Relaxed structures: I-42m Cu2CdSiTe4(103) on Fd-3m Si(100)

2 cells of Cu2CdSiTe4(103) on 9 of Si(100), with [3-1-1] along [011]; the film is strained by +2.6% and −3.1% in the plane and +0.4% along its normal. The learned potential PET-MAD placed the film on the substrate, for up to three pairs of terminations. DFT then relaxed up to 6 Å on each side of the interface, with the rest of the substrate held and the rest of the film rigid, and the same atoms of each slab alone.

The interface (14 Cd, 28 Cu, 18 H, 167 Si and 56 Te atoms), relaxed in r2SCAN+rVV10:
283
Lattice="-11.5209 0 0 -3.8403 -11.5209 0 0 0 60.48" pbc="T T F"
H -13.438 -9.861 6.92
H -9.598 -9.861 6.92
H -5.758 -9.861 6.92
H -13.438 -6.021 6.92
H -9.598 -6.021 6.92
H -5.758 -6.021 6.92
H -9.598 -2.181 6.92
H -5.758 -2.181 6.92
H -1.918 -2.181 6.92
H -13.447 -7.83 8.07
H -9.606 -7.83 8.07
H -5.766 -7.83 8.07
H -9.606 -3.99 8.07
H -5.766 -3.99 8.07
H -1.926 -3.99 8.07
H -9.606 -0.15 8.07
H -5.766 -0.15 8.07
H -1.926 -0.15 8.07
Si -13.441 -9.298 8.294
Si -9.601 -9.298 8.294
Si -5.761 -9.298 8.294
Si -9.601 -5.457 8.294
Si -5.761 -5.457 8.294
Si -1.92 -5.457 8.294
Si -9.601 -1.617 8.294
Si -5.761 -1.617 8.294
Si -1.92 -1.617 8.294
Si -11.522 -9.625 9.585
Si -7.682 -9.625 9.585
Si -3.842 -9.625 9.585
Si -11.522 -5.785 9.585
Si -7.682 -5.785 9.585
Si -3.842 -5.785 9.585
Si -11.522 -1.945 9.585
Si -7.682 -1.945 9.585
Si -3.842 -1.945 9.585
Si -11.521 -7.703 10.941
Si -7.68 -7.703 10.941
Si -3.84 -7.703 10.941
Si -11.521 -3.863 10.941
Si -7.68 -3.863 10.941
Si -3.84 -3.863 10.941
Si -11.521 -0.022 10.941
Si -7.68 -0.022 10.941
Si -3.84 -0.022 10.941
Si -13.441 -11.519 12.297
Si -9.601 -11.519 12.297
Si -5.761 -11.519 12.297
Si -13.441 -7.679 12.297
Si -9.601 -7.679 12.297
Si -5.761 -7.679 12.297
Si -9.601 -3.838 12.297
Si -5.761 -3.838 12.297
Si -1.921 -3.838 12.297
Si -13.441 -9.601 13.652
Si -9.601 -9.601 13.652
Si -5.76 -9.601 13.652
Si -9.601 -5.76 13.652
Si -5.76 -5.76 13.652
Si -1.92 -5.76 13.652
Si -9.601 -1.92 13.652
Si -5.76 -1.92 13.652
Si -1.92 -1.92 13.652
Si -11.521 -9.601 15.01
Si -7.681 -9.601 15.01
Si -3.84 -9.601 15.01
Si -11.521 -5.76 15.01
Si -7.681 -5.76 15.01
Si -3.84 -5.76 15.01
Si -11.521 -1.92 15.01
Si -7.681 -1.92 15.01
Si -3.84 -1.92 15.01
Si -11.521 -7.681 16.367
Si -7.681 -7.681 16.367
Si -3.84 -7.681 16.367
Si -11.521 -3.84 16.367
Si -7.681 -3.84 16.367
Si -3.84 -3.84 16.367
Si -7.681 0 16.367
Si -3.84 0 16.367
Si 0 0 16.367
Si -13.441 -7.681 17.725
Si -9.601 -7.681 17.725
Si -5.76 -7.681 17.725
Si -9.601 -3.84 17.725
Si -5.76 -3.84 17.725
Si -1.92 -3.84 17.725
Si -9.601 0 17.725
Si -5.76 0 17.725
Si -1.92 0 17.725
Si -13.441 -9.601 19.083
Si -9.601 -9.601 19.083
Si -5.76 -9.601 19.083
Si -9.601 -5.76 19.083
Si -5.76 -5.76 19.083
Si -1.92 -5.76 19.083
Si -9.601 -1.92 19.083
Si -5.76 -1.92 19.083
Si -1.92 -1.92 19.083
Si -11.521 -9.601 20.441
Si -7.681 -9.601 20.441
Si -3.84 -9.601 20.441
Si -11.521 -5.76 20.441
Si -7.681 -5.76 20.441
Si -3.84 -5.76 20.441
Si -11.521 -1.92 20.441
Si -7.681 -1.92 20.441
Si -3.84 -1.92 20.441
Si -11.521 -7.681 21.798
Si -7.681 -7.681 21.798
Si -3.84 -7.681 21.798
Si -11.521 -3.84 21.798
Si -7.681 -3.84 21.798
Si -3.84 -3.84 21.798
Si -7.681 0 21.798
Si -3.84 0 21.798
Si 0 0 21.798
Si -13.441 -7.681 23.156
Si -9.601 -7.681 23.156
Si -5.76 -7.681 23.156
Si -9.601 -3.84 23.156
Si -5.76 -3.84 23.156
Si -1.92 -3.84 23.156
Si -9.601 0 23.156
Si -5.76 0 23.156
Si -1.92 0 23.156
Si -13.441 -9.601 24.514
Si -9.601 -9.601 24.514
Si -5.76 -9.601 24.514
Si -9.601 -5.76 24.514
Si -5.76 -5.76 24.514
Si -1.92 -5.76 24.514
Si -9.601 -1.92 24.514
Si -5.76 -1.92 24.514
Si -1.92 -1.92 24.514
Si -7.689 -9.647 25.845
Si -3.819 -9.529 25.844
Si -11.505 -9.613 25.941
Si -11.51 -5.828 25.854
Si -7.688 -5.779 25.88
Si -3.843 -5.723 25.897
Si -11.515 -1.939 25.892
Si -7.678 -1.879 25.867
Si -3.851 -1.929 25.859
Si -15.291 -11.446 27.152
Si -7.706 -7.759 27.191
Si -11.538 -3.939 27.202
Si -7.704 -3.802 27.175
Si -3.836 -0.033 27.222
Si -11.456 -7.678 27.322
Si -3.772 -7.64 27.262
Si -3.926 -3.793 27.268
Si -7.599 -0.026 27.339
Si -5.694 -11.514 28.471
Si -5.764 -7.686 28.505
Si -1.951 -3.841 28.518
Si -13.437 -11.518 28.618
Si -9.588 -3.974 28.561
Si -5.892 -3.806 28.632
Si -13.382 -7.678 28.689
Si -9.513 -7.723 28.7
Si -5.626 -0.076 28.735
Si -6.464 -5.82 29.716
Si -10.399 -1.969 29.668
Si -1.271 -1.879 29.658
Si -5.757 -9.628 29.858
Si -2.326 -5.704 29.924
Si -13.185 -9.643 30.016
Si -8.848 -5.85 30.011
Si -6.3 -1.948 30.022
Si -9.658 -9.665 30.063
Cu -9.896 -4.011 30.934
Cu -11.446 -9.359 31.338
Cd -4.492 -5.821 31.378
Te -3.756 -9.487 31.513
Te -7.561 -9.206 31.608
Te -12.293 -4.608 31.661
Cu -7.329 -6.558 31.773
Cd -2.308 -2.052 31.884
Te -4.866 -2.959 32.115
Cu -6.824 -1.218 32.185
Te -9.327 -1.749 32.341
Te -10.731 -7.692 33.023
Si -14.827 -11.438 33.257
Si -12.496 -6.055 33.683
Cu -7.353 -10.348 33.939
Te -3.436 -6.527 34.001
Te -1.707 -0.631 34.126
Cu -5.157 -4.588 34.174
Te -7.439 -5.697 34.311
Te -5.763 -0.009 34.358
Cd -9.113 -3.501 34.834
Cd -11.204 -9.415 35.11
Te -13.856 -10.288 35.328
Te -11.741 -4.416 35.459
Te -6.235 -9.014 35.913
Cu -3.783 -8.26 35.866
Cu -1.774 -2.478 35.873
Te -4.184 -3.199 36.046
Si -7.681 -7.069 36.582
Si -5.761 -1.309 36.582
Te -10.048 -7.855 37.148
Te -8.128 -2.095 37.148
Cu -11.752 -5.974 37.427
Cu -9.832 -0.214 37.427
Te -2.555 -7.029 37.782
Te -0.635 -1.268 37.782
Cd -6.183 -10.614 38.257
Cd -4.263 -4.853 38.257
Te -6.904 -5.846 38.674
Te -4.984 -0.085 38.674
Cu -10.217 -9.519 39.088
Cu -8.296 -3.759 39.088
Te -12.651 -10.32 39.302
Te -10.731 -4.559 39.302
Si -14.217 -8.429 39.902
Si -12.297 -2.668 39.902
Te -5.063 -9.215 40.468
Te -3.143 -3.454 40.468
Cu -6.767 -7.334 40.747
Cu -4.847 -1.574 40.747
Te -9.091 -8.388 41.102
Te -7.171 -2.628 41.102
Cd -10.799 -6.213 41.577
Cd -8.879 -0.453 41.577
Te -13.44 -7.205 41.994
Te -11.52 -1.445 41.994
Cu -5.232 -10.879 42.408
Cu -3.311 -5.118 42.408
Te -5.746 -5.919 42.622
Te -3.825 -0.159 42.622
Si -9.232 -9.788 43.222
Si -7.312 -4.028 43.222
Te -11.599 -10.574 43.788
Te -9.679 -4.814 43.788
Cu -13.303 -8.694 44.067
Cu -11.383 -2.933 44.067
Te -4.106 -9.748 44.422
Te -2.185 -3.987 44.422
Cd -5.814 -7.572 44.897
Cd -3.894 -1.812 44.897
Te -8.455 -8.565 45.314
Te -6.535 -2.804 45.314
Cu -9.847 -6.478 45.728
Cu -7.927 -0.717 45.728
Te -12.281 -7.279 45.942
Te -10.361 -1.518 45.942
Si -4.247 -11.148 46.542
Si -2.327 -5.388 46.542
Te -4.694 -6.173 47.108
Te -2.773 -0.413 47.108
Cu -8.318 -10.053 47.387
Cu -6.398 -4.293 47.387
Te -10.641 -11.107 47.742
Te -8.721 -5.347 47.742
Cd -12.35 -8.932 48.217
Cd -10.43 -3.172 48.217
Te -3.481 -9.885 48.629
Te -1.561 -4.125 48.629
Cu -4.901 -7.801 49.05
Cu -2.981 -2.041 49.05
Te -7.305 -8.683 49.282
Te -5.385 -2.923 49.282
Si -8.844 -6.765 49.874
Si -6.924 -1.004 49.874
Te -11.291 -7.392 50.362
Te -9.37 -1.632 50.362
Cu -14.788 -11.043 50.957
Te -3.564 -6.8 51.01
Cu -12.867 -5.283 50.957
Te -1.644 -1.039 51.01
Cd -7.422 -10.487 51.548
Cd -5.502 -4.726 51.548
Cu -11.556 -9.494 51.687
Cu -9.636 -3.734 51.687
Te -10.013 -11.467 52.01
Te -8.093 -5.707 52.01
Si -4.012 -8.976 52.228
Si -2.091 -3.215 52.228
Te -13.563 -10.174 53.057
Te -11.643 -4.413 53.057
Te -6.066 -9.018 53.528
Te -4.146 -3.258 53.528

The strained slab of I-42m Cu2CdSiTe4(103) alone (14 Cd, 28 Cu, 14 Si and 56 Te atoms), relaxed in r2SCAN+rVV10:
112
Lattice="-11.5209 0 0 -3.8403 -11.5209 0 0 0 35.84" pbc="T T F"
Te -14.439 -10.237 6.729
Te -12.519 -4.477 6.729
Te -7.307 -9.228 7.066
Te -5.387 -3.468 7.066
Cu -12.471 -9.054 7.521
Cu -10.551 -3.294 7.521
Cd -4.815 -8.392 7.816
Cd -2.896 -2.631 7.817
Te -10.721 -7.563 8.299
Te -8.801 -1.802 8.3
Cu -8.023 -7.534 8.661
Cu -6.102 -1.774 8.662
Si -12.547 -5.847 8.856
Si -10.627 -0.086 8.856
Cu -6.943 -10.066 9.446
Te -3.471 -6.463 9.411
Cu -5.023 -4.306 9.445
Te -1.551 -0.702 9.411
Te -9.231 -11.395 10.095
Te -7.311 -5.635 10.094
Cd -11.097 -9.311 10.514
Cd -9.177 -3.551 10.514
Te -13.745 -10.283 10.934
Te -11.825 -4.522 10.934
Cu -3.588 -8.155 11.324
Cu -1.667 -2.394 11.324
Te -6.008 -8.992 11.574
Te -4.088 -3.232 11.573
Si -7.575 -7.101 12.164
Si -5.655 -1.34 12.164
Te -9.943 -7.887 12.73
Te -8.022 -2.126 12.73
Cu -11.647 -6.006 13.009
Cu -9.727 -0.246 13.009
Te -2.449 -7.06 13.364
Te -0.529 -1.3 13.364
Cd -6.078 -10.646 13.839
Cd -4.158 -4.885 13.839
Te -6.798 -5.877 14.256
Te -4.878 -0.117 14.256
Cu -10.111 -9.55 14.67
Cu -8.191 -3.79 14.67
Te -12.545 -10.351 14.884
Te -10.625 -4.591 14.884
Si -14.111 -8.46 15.484
Si -12.191 -2.7 15.484
Te -4.957 -9.246 16.05
Te -3.037 -3.486 16.05
Cu -6.662 -7.366 16.329
Cu -4.742 -1.605 16.329
Te -8.985 -8.42 16.684
Te -7.065 -2.659 16.684
Cd -10.694 -6.245 17.159
Cd -8.773 -0.484 17.159
Te -13.334 -7.237 17.576
Te -11.414 -1.476 17.576
Cu -5.126 -10.91 17.99
Cu -3.206 -5.15 17.99
Te -5.64 -5.951 18.204
Te -3.72 -0.19 18.204
Si -9.126 -9.82 18.804
Si -7.206 -4.059 18.804
Te -11.493 -10.606 19.37
Te -9.573 -4.845 19.37
Cu -13.198 -8.725 19.649
Cu -11.277 -2.965 19.649
Te -4 -9.779 20.004
Te -2.08 -4.019 20.004
Cd -5.708 -7.604 20.479
Cd -3.788 -1.844 20.479
Te -8.349 -8.596 20.896
Te -6.429 -2.836 20.896
Cu -9.742 -6.509 21.31
Cu -7.822 -0.749 21.31
Te -12.176 -7.31 21.524
Te -10.256 -1.55 21.524
Si -4.141 -11.18 22.124
Si -2.221 -5.419 22.124
Te -4.588 -6.205 22.69
Te -2.668 -0.445 22.69
Cu -8.213 -10.085 22.969
Cu -6.292 -4.324 22.969
Te -10.536 -11.139 23.324
Te -8.616 -5.378 23.324
Cd -12.244 -8.964 23.799
Cd -10.324 -3.203 23.799
Te -3.376 -9.917 24.211
Te -1.455 -4.157 24.211
Cu -4.796 -7.832 24.632
Cu -2.876 -2.072 24.632
Te -7.2 -8.715 24.864
Te -5.279 -2.954 24.864
Si -8.738 -6.796 25.456
Si -6.818 -1.036 25.456
Te -11.185 -7.424 25.944
Te -9.265 -1.663 25.944
Cu -14.682 -11.075 26.539
Cu -12.762 -5.314 26.539
Te -3.458 -6.831 26.592
Te -1.538 -1.071 26.592
Cd -7.317 -10.518 27.13
Cd -5.397 -4.758 27.13
Cu -11.451 -9.526 27.269
Cu -9.531 -3.765 27.269
Te -9.907 -11.499 27.592
Te -7.987 -5.738 27.592
Si -3.906 -9.007 27.81
Si -1.986 -3.247 27.81
Te -13.457 -10.205 28.639
Te -11.537 -4.445 28.639
Te -5.961 -9.05 29.111
Te -4.04 -3.29 29.111

The interface (14 Cd, 28 Cu, 18 H, 167 Si and 56 Te atoms), relaxed in r2SCAN+rVV10:
283
Lattice="-11.5209 0 0 -3.8403 -11.5209 0 0 0 60.48" pbc="T T F"
H -13.438 -9.861 6.865
H -9.598 -9.861 6.865
H -5.758 -9.861 6.865
H -13.438 -6.021 6.865
H -9.598 -6.021 6.865
H -5.758 -6.021 6.865
H -9.598 -2.181 6.865
H -5.758 -2.181 6.865
H -1.918 -2.181 6.865
H -13.447 -7.83 8.015
H -9.606 -7.83 8.015
H -5.766 -7.83 8.015
H -9.606 -3.99 8.015
H -5.766 -3.99 8.015
H -1.926 -3.99 8.015
H -9.606 -0.15 8.015
H -5.766 -0.15 8.015
H -1.926 -0.15 8.015
Si -13.441 -9.298 8.239
Si -9.601 -9.298 8.239
Si -5.761 -9.298 8.239
Si -9.601 -5.457 8.239
Si -5.761 -5.457 8.239
Si -1.92 -5.457 8.239
Si -9.601 -1.617 8.239
Si -5.761 -1.617 8.239
Si -1.92 -1.617 8.239
Si -11.522 -9.625 9.53
Si -7.682 -9.625 9.53
Si -3.842 -9.625 9.53
Si -11.522 -5.785 9.53
Si -7.682 -5.785 9.53
Si -3.842 -5.785 9.53
Si -11.522 -1.945 9.53
Si -7.682 -1.945 9.53
Si -3.842 -1.945 9.53
Si -11.521 -7.703 10.886
Si -7.68 -7.703 10.886
Si -3.84 -7.703 10.886
Si -11.521 -3.863 10.886
Si -7.68 -3.863 10.886
Si -3.84 -3.863 10.886
Si -11.521 -0.022 10.886
Si -7.68 -0.022 10.886
Si -3.84 -0.022 10.886
Si -13.441 -11.519 12.243
Si -9.601 -11.519 12.243
Si -5.761 -11.519 12.243
Si -13.441 -7.679 12.243
Si -9.601 -7.679 12.243
Si -5.761 -7.679 12.243
Si -9.601 -3.838 12.243
Si -5.761 -3.838 12.243
Si -1.921 -3.838 12.243
Si -13.441 -9.601 13.597
Si -9.601 -9.601 13.597
Si -5.76 -9.601 13.597
Si -9.601 -5.76 13.597
Si -5.76 -5.76 13.597
Si -1.92 -5.76 13.597
Si -9.601 -1.92 13.597
Si -5.76 -1.92 13.597
Si -1.92 -1.92 13.597
Si -11.521 -9.601 14.955
Si -7.681 -9.601 14.955
Si -3.84 -9.601 14.955
Si -11.521 -5.76 14.955
Si -7.681 -5.76 14.955
Si -3.84 -5.76 14.955
Si -11.521 -1.92 14.955
Si -7.681 -1.92 14.955
Si -3.84 -1.92 14.955
Si -11.521 -7.681 16.313
Si -7.681 -7.681 16.313
Si -3.84 -7.681 16.313
Si -11.521 -3.84 16.313
Si -7.681 -3.84 16.313
Si -3.84 -3.84 16.313
Si -7.681 0 16.313
Si -3.84 0 16.313
Si 0 0 16.313
Si -13.441 -7.681 17.67
Si -9.601 -7.681 17.67
Si -5.76 -7.681 17.67
Si -9.601 -3.84 17.67
Si -5.76 -3.84 17.67
Si -1.92 -3.84 17.67
Si -9.601 0 17.67
Si -5.76 0 17.67
Si -1.92 0 17.67
Si -13.441 -9.601 19.028
Si -9.601 -9.601 19.028
Si -5.76 -9.601 19.028
Si -9.601 -5.76 19.028
Si -5.76 -5.76 19.028
Si -1.92 -5.76 19.028
Si -9.601 -1.92 19.028
Si -5.76 -1.92 19.028
Si -1.92 -1.92 19.028
Si -11.521 -9.601 20.386
Si -7.681 -9.601 20.386
Si -3.84 -9.601 20.386
Si -11.521 -5.76 20.386
Si -7.681 -5.76 20.386
Si -3.84 -5.76 20.386
Si -11.521 -1.92 20.386
Si -7.681 -1.92 20.386
Si -3.84 -1.92 20.386
Si -11.521 -7.681 21.744
Si -7.681 -7.681 21.744
Si -3.84 -7.681 21.744
Si -11.521 -3.84 21.744
Si -7.681 -3.84 21.744
Si -3.84 -3.84 21.744
Si -7.681 0 21.744
Si -3.84 0 21.744
Si 0 0 21.744
Si -13.441 -7.681 23.101
Si -9.601 -7.681 23.101
Si -5.76 -7.681 23.101
Si -9.601 -3.84 23.101
Si -5.76 -3.84 23.101
Si -1.92 -3.84 23.101
Si -9.601 0 23.101
Si -5.76 0 23.101
Si -1.92 0 23.101
Si -13.441 -9.601 24.459
Si -9.601 -9.601 24.459
Si -5.76 -9.601 24.459
Si -9.601 -5.76 24.459
Si -5.76 -5.76 24.459
Si -1.92 -5.76 24.459
Si -9.601 -1.92 24.459
Si -5.76 -1.92 24.459
Si -1.92 -1.92 24.459
Si -11.525 -9.598 25.773
Si -7.697 -9.581 25.809
Si -7.691 -5.829 25.792
Si -3.821 -5.75 25.845
Si -11.512 -5.687 25.845
Si -7.69 -1.995 25.785
Si -11.507 -1.863 25.804
Si -3.835 -1.928 25.831
Si -3.831 -9.608 25.89
Si -7.779 -0.04 27.041
Si -7.723 -11.497 27.132
Si -11.475 -7.671 27.111
Si -7.713 -3.946 27.131
Si -7.695 -7.695 27.227
Si -3.802 -7.646 27.245
Si -3.803 -3.834 27.242
Si -11.488 -3.708 27.216
Si -11.496 -0.034 27.278
Si -5.879 -0.085 28.37
Si -5.843 -11.434 28.502
Si -13.314 -7.668 28.542
Si -5.806 -3.866 28.497
Si -9.624 -7.695 28.599
Si -5.773 -7.65 28.57
Si -9.559 -3.79 28.583
Si -1.862 -3.749 28.646
Si -9.507 -0.098 28.633
Si -10.248 -9.73 29.66
Si -12.691 -9.626 29.734
Si -6.494 -1.961 29.679
Si -5.201 -9.543 29.755
Si -12.81 -5.74 29.804
Si -10.073 -5.74 29.851
Si -5.789 -5.733 29.919
Si -2.455 -1.747 29.932
Si -8.951 -1.983 30.049
Si -4.657 -1.68 31.101
Te -3.531 -5.566 31.303
Te -7.868 -5.366 31.521
Si -6.286 -10.091 31.651
Te -1.012 -0.757 31.791
Te -9.005 -10.666 31.937
Cu -9.468 -2.617 32.195
Te -13.28 -9.977 32.261
Te -11.52 -4.177 32.841
Cd -3.336 -7.814 33.013
Cu -11.024 -9.332 33.093
Te -4.63 -2.783 33.432
Te -5.97 -8.682 33.722
Cu -7.558 -6.673 33.741
Cd -1.913 -2.382 33.963
Cu -5.905 -0.694 34.21
Te -8.274 -1.621 34.266
Te -9.92 -7.5 34.373
Si -13.645 -11.147 34.832
Si -11.545 -5.585 34.91
Te -2.413 -6.423 35.376
Te -0.577 -0.529 35.641
Cu -6.109 -10.174 35.779
Te -6.521 -5.524 35.996
Cu -4.128 -4.644 35.955
Te -8.424 -11.197 36.148
Cd -8.183 -3.284 36.535
Cd -10.174 -9.092 36.675
Te -12.752 -10.087 37.016
Te -10.832 -4.326 37.016
Cu -14.145 -8 37.43
Cu -12.225 -2.239 37.43
Te -5.058 -8.801 37.644
Te -3.138 -3.04 37.644
Si -6.624 -6.91 38.244
Si -4.704 -1.149 38.244
Te -8.991 -7.695 38.81
Te -7.071 -1.935 38.81
Cu -10.695 -5.815 39.089
Cu -8.775 -0.054 39.089
Te -13.019 -6.869 39.444
Te -11.099 -1.108 39.444
Cd -5.127 -10.454 39.919
Cd -3.206 -4.694 39.919
Te -7.767 -11.446 40.336
Te -5.847 -5.686 40.336
Cu -9.16 -9.359 40.75
Cu -7.24 -3.599 40.75
Te -11.594 -10.16 40.964
Te -9.674 -4.4 40.964
Si -13.16 -8.269 41.564
Si -11.24 -2.509 41.564
Te -4.006 -9.055 42.13
Te -2.086 -3.295 42.13
Cu -5.71 -7.174 42.409
Cu -3.79 -1.414 42.409
Te -8.034 -8.228 42.764
Te -6.114 -2.468 42.764
Cd -9.742 -6.053 43.239
Cd -7.822 -0.293 43.239
Te -12.383 -7.046 43.656
Te -10.463 -1.285 43.656
Cu -4.175 -10.719 44.07
Cu -2.255 -4.958 44.07
Te -6.609 -11.52 44.284
Te -4.689 -5.759 44.284
Si -8.175 -9.629 44.884
Si -6.255 -3.868 44.884
Te -10.542 -10.415 45.45
Te -8.622 -4.654 45.45
Cu -12.246 -8.534 45.729
Cu -10.326 -2.773 45.729
Te -14.569 -9.588 46.084
Te -12.649 -3.828 46.084
Cd -4.757 -7.413 46.559
Cd -2.837 -1.652 46.559
Te -7.398 -8.405 46.976
Te -5.478 -2.645 46.976
Cu -8.79 -6.318 47.39
Cu -6.87 -0.557 47.39
Te -11.225 -7.119 47.604
Te -9.304 -1.358 47.604
Si -14.711 -10.988 48.204
Si -12.79 -5.228 48.204
Te -3.628 -6.036 48.742
Te -1.708 -0.275 48.742
Cu -7.237 -9.898 49.056
Cu -5.317 -4.138 49.056
Te -9.574 -10.93 49.415
Te -7.654 -5.17 49.415
Cd -11.282 -8.747 49.942
Cd -9.362 -2.987 49.942
Te -13.986 -9.669 50.243
Te -12.066 -3.909 50.243
Te -6.183 -8.482 50.91
Cu -3.717 -7.46 50.888
Te -4.263 -2.722 50.91
Cu -1.797 -1.699 50.888
Si -7.83 -6.64 51.503
Si -5.91 -0.88 51.503
Cu -12.63 -5.798 51.764
Cu -10.71 -0.038 51.764
Te -10.298 -7.083 52.069
Te -8.378 -1.322 52.069
Cd -6.373 -10.817 52.495
Cd -4.453 -5.056 52.495
Cu -9.768 -9.283 52.917
Cu -7.848 -3.522 52.917
Te -2.67 -7.023 53.184
Te -0.75 -1.263 53.184
Te -8.915 -11.418 53.665
Te -6.995 -5.657 53.665

The strained slab of I-42m Cu2CdSiTe4(103) alone (14 Cd, 28 Cu, 14 Si and 56 Te atoms), relaxed in r2SCAN+rVV10:
112
Lattice="-11.5209 0 0 -3.8403 -11.5209 0 0 0 35.84" pbc="T T F"
Te -3.471 -5.957 6.582
Te -1.551 -0.196 6.581
Te -9.365 -10.825 7.482
Te -7.445 -5.064 7.483
Si -6.977 -10.359 7.762
Si -5.056 -4.599 7.762
Te -13.34 -10.011 8.299
Te -11.421 -4.25 8.299
Cu -10.949 -9.303 8.682
Cu -9.03 -3.542 8.682
Cd -3.434 -7.779 8.758
Cd -1.515 -2.018 8.758
Te -6.191 -8.594 9.316
Te -4.271 -2.834 9.315
Cu -7.61 -6.455 9.654
Cu -5.69 -0.695 9.654
Te -9.985 -7.379 9.94
Te -8.065 -1.619 9.94
Si -13.525 -11.26 10.479
Si -11.605 -5.5 10.479
Te -2.446 -6.329 11.028
Te -0.526 -0.568 11.028
Cu -6.024 -10.174 11.335
Cu -4.104 -4.413 11.334
Te -8.361 -11.198 11.707
Te -6.441 -5.437 11.707
Cd -10.108 -9.05 12.19
Cd -8.188 -3.289 12.19
Te -12.731 -10.049 12.588
Te -10.811 -4.289 12.588
Cu -14.124 -7.962 13.001
Cu -12.204 -2.201 13.001
Te -5.037 -8.763 13.216
Te -3.117 -3.002 13.216
Si -6.603 -6.872 13.815
Si -4.683 -1.111 13.815
Te -8.97 -7.657 14.381
Te -7.05 -1.897 14.381
Cu -10.675 -5.777 14.66
Cu -8.754 -0.016 14.66
Te -12.998 -6.831 15.015
Te -11.078 -1.07 15.015
Cd -5.106 -10.416 15.491
Cd -3.186 -4.656 15.491
Te -7.746 -11.409 15.908
Te -5.826 -5.648 15.908
Cu -9.139 -9.321 16.321
Cu -7.219 -3.561 16.321
Te -11.573 -10.122 16.535
Te -9.653 -4.362 16.535
Si -13.139 -8.231 17.135
Si -11.219 -2.471 17.135
Te -3.985 -9.017 17.701
Te -2.065 -3.257 17.701
Cu -5.689 -7.136 17.98
Cu -3.769 -1.376 17.98
Te -8.013 -8.191 18.335
Te -6.093 -2.43 18.335
Cd -9.721 -6.015 18.811
Cd -7.801 -0.255 18.811
Te -12.362 -7.008 19.227
Te -10.442 -1.247 19.227
Cu -4.154 -10.681 19.641
Cu -2.234 -4.92 19.641
Te -6.588 -11.482 19.855
Te -4.668 -5.721 19.855
Si -8.154 -9.591 20.455
Si -6.234 -3.83 20.455
Te -10.521 -10.377 21.021
Te -8.601 -4.616 21.021
Cu -12.225 -8.496 21.3
Cu -10.305 -2.736 21.3
Te -14.549 -9.55 21.655
Te -12.629 -3.79 21.655
Cd -4.736 -7.375 22.131
Cd -2.816 -1.615 22.131
Te -7.377 -8.367 22.547
Te -5.457 -2.607 22.547
Cu -8.769 -6.28 22.961
Cu -6.849 -0.519 22.961
Te -11.204 -7.081 23.175
Te -9.284 -1.321 23.175
Si -14.69 -10.95 23.775
Si -12.77 -5.19 23.775
Te -3.607 -5.998 24.314
Te -1.687 -0.237 24.314
Cu -7.217 -9.86 24.627
Cu -5.296 -4.1 24.627
Te -9.553 -10.893 24.986
Te -7.633 -5.132 24.986
Cd -11.261 -8.71 25.514
Cd -9.341 -2.949 25.514
Te -13.965 -9.631 25.815
Te -12.045 -3.871 25.815
Te -6.162 -8.444 26.481
Cu -3.696 -7.422 26.459
Te -4.242 -2.684 26.481
Cu -1.776 -1.661 26.459
Si -7.809 -6.602 27.075
Si -5.889 -0.842 27.075
Cu -12.609 -5.76 27.335
Cu -10.689 0 27.335
Te -10.278 -7.045 27.641
Te -8.357 -1.284 27.641
Cd -6.352 -10.779 28.067
Cd -4.432 -5.019 28.067
Cu -9.747 -9.245 28.488
Cu -7.827 -3.484 28.488
Te -2.649 -6.986 28.756
Te -0.729 -1.225 28.756
Te -8.894 -11.38 29.237
Te -6.974 -5.62 29.237
